Relaxed structures: Pnma NiGe(001) on F-43m BN(100)

3 cells of NiGe(001) on 8 of BN(100), with [100] along [01-1]; the film is strained by −0.6% and −3.9% in the plane and +3.2% along its normal. The learned potential PET-MAD placed the film on the substrate, for up to three pairs of terminations. DFT then relaxed up to 6 Å on each side of the interface, with the rest of the substrate held and the rest of the film rigid, and the same atoms of each slab alone.

The interface (64 B, 24 Ge, 64 N and 24 Ni atoms), relaxed in r2SCAN+rVV10:
176
Lattice="0 5.1061 0 -10.2122 0 0 0 0 40.32" pbc="T T F"
B -5.109 0.002 7.382
B -0.003 0.002 7.382
B -7.662 2.555 7.382
B -2.556 2.555 7.382
N -7.66 1.286 7.763
N -5.107 1.27 7.766
N -2.554 1.286 7.763
N -0.001 1.27 7.766
N -7.661 3.823 7.766
N -5.107 3.839 7.763
N -2.554 3.823 7.766
N -0.001 3.839 7.763
B -8.936 1.277 8.67
B -6.382 1.277 8.671
B -3.83 1.277 8.67
B -1.276 1.277 8.671
B -8.935 3.831 8.671
B -6.383 3.83 8.67
B -3.829 3.831 8.671
B -1.277 3.83 8.67
N -8.923 0 9.578
N -6.395 0 9.578
N -3.817 0 9.578
N -1.289 0 9.578
N -8.948 2.553 9.578
N -6.37 2.553 9.578
N -3.842 2.553 9.578
N -1.264 2.553 9.578
B -7.658 0.001 10.485
B -5.106 0 10.485
B -2.552 0.001 10.485
B 0 0 10.485
B -7.659 2.553 10.485
B -5.105 2.554 10.485
B -2.553 2.553 10.485
B 0.001 2.554 10.485
N -7.659 1.276 11.374
N -5.106 1.276 11.374
N -2.553 1.276 11.374
N 0 1.276 11.374
N -7.659 3.83 11.374
N -5.106 3.83 11.374
N -2.553 3.83 11.374
N 0 3.83 11.374
B -8.936 1.276 12.277
B -6.383 1.276 12.277
B -3.83 1.276 12.277
B -1.276 1.276 12.277
B -8.936 3.83 12.277
B -6.383 3.83 12.277
B -3.83 3.83 12.277
B -1.276 3.83 12.277
N -8.936 0 13.18
N -6.383 0 13.18
N -3.83 0 13.18
N -1.276 0 13.18
N -8.936 2.553 13.18
N -6.383 2.553 13.18
N -3.83 2.553 13.18
N -1.276 2.553 13.18
B -7.659 0 14.082
B -5.106 0 14.082
B -2.553 0 14.082
B 0 0 14.082
B -7.659 2.553 14.082
B -5.106 2.553 14.082
B -2.553 2.553 14.082
B 0 2.553 14.082
N -7.659 1.276 14.985
N -5.106 1.276 14.985
N -2.553 1.276 14.985
N 0 1.276 14.985
N -7.659 3.83 14.985
N -5.106 3.83 14.985
N -2.553 3.83 14.985
N 0 3.83 14.985
B -8.936 1.276 15.888
B -6.383 1.276 15.888
B -3.83 1.276 15.888
B -1.276 1.276 15.888
B -8.936 3.83 15.888
B -6.383 3.83 15.888
B -3.83 3.83 15.888
B -1.276 3.83 15.888
N -8.936 0 16.79
N -6.383 0 16.79
N -3.83 0 16.79
N -1.276 0 16.79
N -8.936 2.553 16.79
N -6.383 2.553 16.79
N -3.83 2.553 16.79
N -1.276 2.553 16.79
B -5.114 0 17.691
B -10.203 2.553 17.695
B -7.662 2.558 17.699
B -5.113 2.555 17.688
B -2.553 2.556 17.677
B -10.203 5.104 17.693
B -7.66 5.104 17.706
B -2.553 5.102 17.68
N -10.197 1.264 18.597
N -7.667 1.293 18.618
N -5.12 1.272 18.588
N -2.551 1.28 18.567
N -10.196 3.838 18.591
N -7.662 3.821 18.624
N -5.119 3.836 18.582
N -2.552 3.824 18.567
B -8.924 1.294 19.54
B -6.396 1.296 19.518
B -3.816 1.303 19.463
B -1.29 1.305 19.467
B -8.944 3.808 19.54
B -6.37 3.811 19.524
B -3.829 3.794 19.467
B -1.278 3.791 19.469
N -3.871 2.556 20.318
N -1.234 2.558 20.327
N -6.439 0.004 20.399
N -3.797 5.084 20.355
N -1.321 5.087 20.354
N -8.988 2.564 20.48
N -6.324 2.571 20.47
N -8.873 5.102 20.45
B -2.56 0.04 21.046
B -5.012 2.401 21.134
B -0.091 2.408 21.142
B -7.638 4.994 21.28
Ge -5.15 0.192 21.785
Ge -0.008 0.177 21.788
Ni -7.643 2.658 21.981
Ge -2.577 0.516 22.986
Ni -4.382 2.001 23.026
Ni -0.704 2.018 23.033
Ni -7.329 4.838 23.213
Ni -4.464 4.488 23.794
Ni -0.75 4.493 23.808
Ge -9.05 3.224 23.855
Ge -6.21 2.961 24.036
Ge -2.579 3.012 24.149
Ge -7.722 1.062 25.022
Ge -4.354 1.099 25.317
Ge -0.809 1.123 25.304
Ni -9.348 4.595 25.842
Ni -6.054 4.603 25.828
Ni -2.581 4.615 25.874
Ni -9.268 2.076 26.47
Ni -6.116 2.081 26.472
Ni -2.588 2.089 26.52
Ge -4.336 3.598 27.149
Ge -0.841 3.593 27.152
Ge -7.699 3.664 27.219
Ge -9.399 0.49 28.143
Ge -5.995 0.49 28.143
Ge -2.591 0.49 28.143
Ni -7.696 2.014 28.865
Ni -4.291 2.014 28.865
Ni -0.887 2.014 28.865
Ni -7.697 4.583 29.443
Ni -4.293 4.583 29.443
Ni -0.889 4.583 29.443
Ge -9.397 3.062 30.13
Ge -5.993 3.062 30.13
Ge -2.589 3.062 30.13
Ge -7.694 1.04 31.181
Ge -4.29 1.04 31.181
Ge -0.886 1.04 31.181
Ni -9.397 4.642 31.817
Ni -5.993 4.642 31.817
Ni -2.588 4.642 31.817
Ni -9.397 2.13 32.344
Ni -5.993 2.13 32.344
Ni -2.589 2.13 32.344
Ge -7.693 3.58 32.987
Ge -4.288 3.58 32.987
Ge -0.884 3.58 32.987

The strained slab of Pnma NiGe(001) alone (24 Ge and 24 Ni atoms), relaxed in r2SCAN+rVV10:
48
Lattice="0 5.1061 0 -10.2122 0 0 0 0 24" pbc="T T F"
Ge -9.442 0.471 6.572
Ge -6.038 0.468 6.577
Ge -2.633 0.47 6.576
Ni -7.74 1.96 7.331
Ni -4.336 1.959 7.331
Ni -0.931 1.96 7.33
Ni -7.743 4.586 7.855
Ni -4.335 4.586 7.857
Ni -0.93 4.586 7.855
Ge -9.442 3.055 8.468
Ge -6.038 3.058 8.465
Ge -2.633 3.057 8.465
Ge -7.739 1.05 9.53
Ge -0.931 1.05 9.53
Ge -4.335 1.05 9.53
Ni -9.442 4.613 10.213
Ni -6.037 4.613 10.213
Ni -2.633 4.613 10.213
Ni -9.441 2.074 10.823
Ni -6.038 2.074 10.823
Ni -2.633 2.074 10.823
Ge -7.739 3.602 11.516
Ge -4.335 3.602 11.516
Ge -0.931 3.602 11.516
Ge -9.442 0.482 12.487
Ge -6.038 0.482 12.487
Ge -2.634 0.482 12.487
Ni -7.738 2.006 13.209
Ni -4.334 2.006 13.209
Ni -0.93 2.006 13.209
Ni -7.74 4.575 13.787
Ni -4.336 4.575 13.787
Ni -0.932 4.575 13.787
Ge -9.44 3.053 14.474
Ge -6.036 3.053 14.474
Ge -2.632 3.053 14.474
Ge -7.737 1.031 15.525
Ge -4.333 1.031 15.525
Ge -0.929 1.031 15.525
Ni -9.439 4.633 16.161
Ni -6.035 4.633 16.161
Ni -2.631 4.633 16.161
Ni -9.44 2.121 16.688
Ni -6.035 2.121 16.688
Ni -2.631 2.121 16.688
Ge -7.735 3.571 17.331
Ge -4.331 3.571 17.331
Ge -0.927 3.571 17.331

The interface (64 B, 24 Ge, 64 N and 24 Ni atoms), relaxed in r2SCAN+rVV10:
176
Lattice="0 5.1061 0 -10.2122 0 0 0 0 40.32" pbc="T T F"
N -7.662 1.281 6.925
N -2.555 1.281 6.925
N -5.109 3.834 6.925
N -0.002 3.834 6.925
B -8.655 1.277 7.878
B -6.669 1.278 7.878
B -3.549 1.277 7.878
B -1.563 1.278 7.878
B -9.222 3.831 7.878
B -6.102 3.83 7.878
B -4.116 3.831 7.878
B -0.996 3.83 7.878
N -8.936 0 8.704
N -6.384 0 8.703
N -3.83 0 8.704
N -1.278 0 8.703
N -8.937 2.553 8.703
N -6.383 2.553 8.704
N -3.831 2.553 8.703
N -1.277 2.553 8.704
B -5.106 0.021 9.627
B 0 0.021 9.627
B -5.106 2.533 9.628
B 0 2.533 9.628
B -7.659 2.574 9.627
B -2.553 2.574 9.627
B -7.659 5.086 9.628
B -2.553 5.086 9.628
N -7.66 1.277 10.508
N -5.107 1.276 10.518
N -2.554 1.277 10.508
N -0.001 1.276 10.518
N -7.66 3.829 10.518
N -5.107 3.83 10.508
N -2.554 3.829 10.518
N -0.001 3.83 10.508
B -8.936 1.276 11.418
B -6.383 1.276 11.418
B -3.83 1.276 11.418
B -1.276 1.276 11.418
B -8.936 3.83 11.418
B -6.383 3.83 11.418
B -3.83 3.83 11.418
B -1.276 3.83 11.418
N -8.936 0 12.32
N -6.383 0 12.32
N -3.83 0 12.32
N -1.276 0 12.32
N -8.936 2.553 12.32
N -6.383 2.553 12.32
N -3.83 2.553 12.32
N -1.276 2.553 12.32
B -7.659 0 13.223
B -5.106 0 13.223
B -2.553 0 13.223
B 0 0 13.223
B -7.659 2.553 13.223
B -5.106 2.553 13.223
B -2.553 2.553 13.223
B 0 2.553 13.223
N -7.659 1.276 14.125
N -5.106 1.276 14.125
N -2.553 1.276 14.125
N 0 1.276 14.125
N -7.659 3.83 14.125
N -5.106 3.83 14.125
N -2.553 3.83 14.125
N 0 3.83 14.125
B -8.936 1.276 15.028
B -6.383 1.276 15.028
B -3.83 1.276 15.028
B -1.276 1.276 15.028
B -8.936 3.83 15.028
B -6.383 3.83 15.028
B -3.83 3.83 15.028
B -1.276 3.83 15.028
N -8.936 0 15.931
N -6.383 0 15.931
N -3.83 0 15.931
N -1.276 0 15.931
N -8.936 2.553 15.931
N -6.383 2.553 15.931
N -3.83 2.553 15.931
N -1.276 2.553 15.931
B -7.659 0 16.833
B -5.106 0 16.833
B -2.553 0 16.833
B 0 0 16.833
B -7.659 2.553 16.833
B -5.106 2.553 16.833
B -2.553 2.553 16.833
B 0 2.553 16.833
N -10.21 1.276 17.724
N -7.657 1.277 17.732
N -5.106 1.278 17.732
N -2.553 1.277 17.733
N -10.21 3.83 17.741
N -7.657 3.829 17.741
N -5.11 3.827 17.738
N -2.554 3.83 17.742
B -8.926 1.28 18.62
B -6.383 1.276 18.634
B -3.829 1.275 18.632
B -1.283 1.275 18.619
B -8.936 3.833 18.648
B -6.38 3.83 18.648
B -3.837 3.829 18.643
B -1.273 3.83 18.647
N -8.934 0.012 19.546
N -6.37 0.008 19.54
N -3.837 0.005 19.538
N -1.274 0.008 19.547
N -8.94 2.546 19.538
N -1.278 2.542 19.536
N -6.377 2.546 19.554
N -3.836 2.545 19.552
B -10.21 0.284 20.339
B -0.003 2.299 20.336
B -5.103 0.118 20.402
B -5.106 2.42 20.408
B -7.658 2.595 20.46
B -2.556 2.594 20.457
B -7.624 5.064 20.462
B -2.584 5.06 20.462
N -7.693 3.811 21.23
N -2.52 3.807 21.231
N -0.003 1.312 21.298
N -5.109 1.281 21.365
Ge -5.103 3.953 22.277
Ni -6.781 1.2 22.472
Ni -3.45 1.19 22.494
Ge -8.3 4.419 22.876
Ge -1.915 4.418 22.876
Ni 0 0.85 23.152
Ni -0.002 3.447 23.87
Ni -6.519 3.496 24.002
Ni -3.695 3.495 24.005
Ge -8.387 2.003 24.242
Ge -1.828 2.001 24.242
Ge -5.111 1.717 24.398
Ge -0.002 5.091 25.419
Ge -6.798 5.074 25.564
Ge -3.418 5.075 25.566
Ni -8.503 3.509 26.116
Ni -1.713 3.509 26.116
Ni -5.108 3.489 26.188
Ni -8.533 0.997 26.677
Ni -1.682 0.997 26.677
Ni -5.109 1.01 26.776
Ge -0.002 2.54 27.424
Ge -6.836 2.535 27.463
Ge -3.38 2.534 27.462
Ge -8.513 4.518 28.406
Ge -5.109 4.518 28.406
Ge -1.705 4.518 28.406
Ni -6.809 0.936 29.129
Ni -3.405 0.936 29.129
Ni -0.001 0.936 29.129
Ni -6.811 3.505 29.706
Ni -3.406 3.505 29.706
Ni -0.002 3.505 29.706
Ge -8.511 1.983 30.393
Ge -5.107 1.983 30.393
Ge -1.703 1.983 30.393
Ge -6.808 5.068 31.444
Ge -3.404 5.068 31.444
Ge 0.001 5.068 31.444
Ni -8.51 3.563 32.081
Ni -5.106 3.563 32.081
Ni -1.702 3.563 32.081
Ni -8.51 1.051 32.607
Ni -5.106 1.051 32.607
Ni -1.702 1.051 32.607
Ge -10.21 2.502 33.251
Ge -6.806 2.502 33.251
Ge -3.402 2.502 33.251
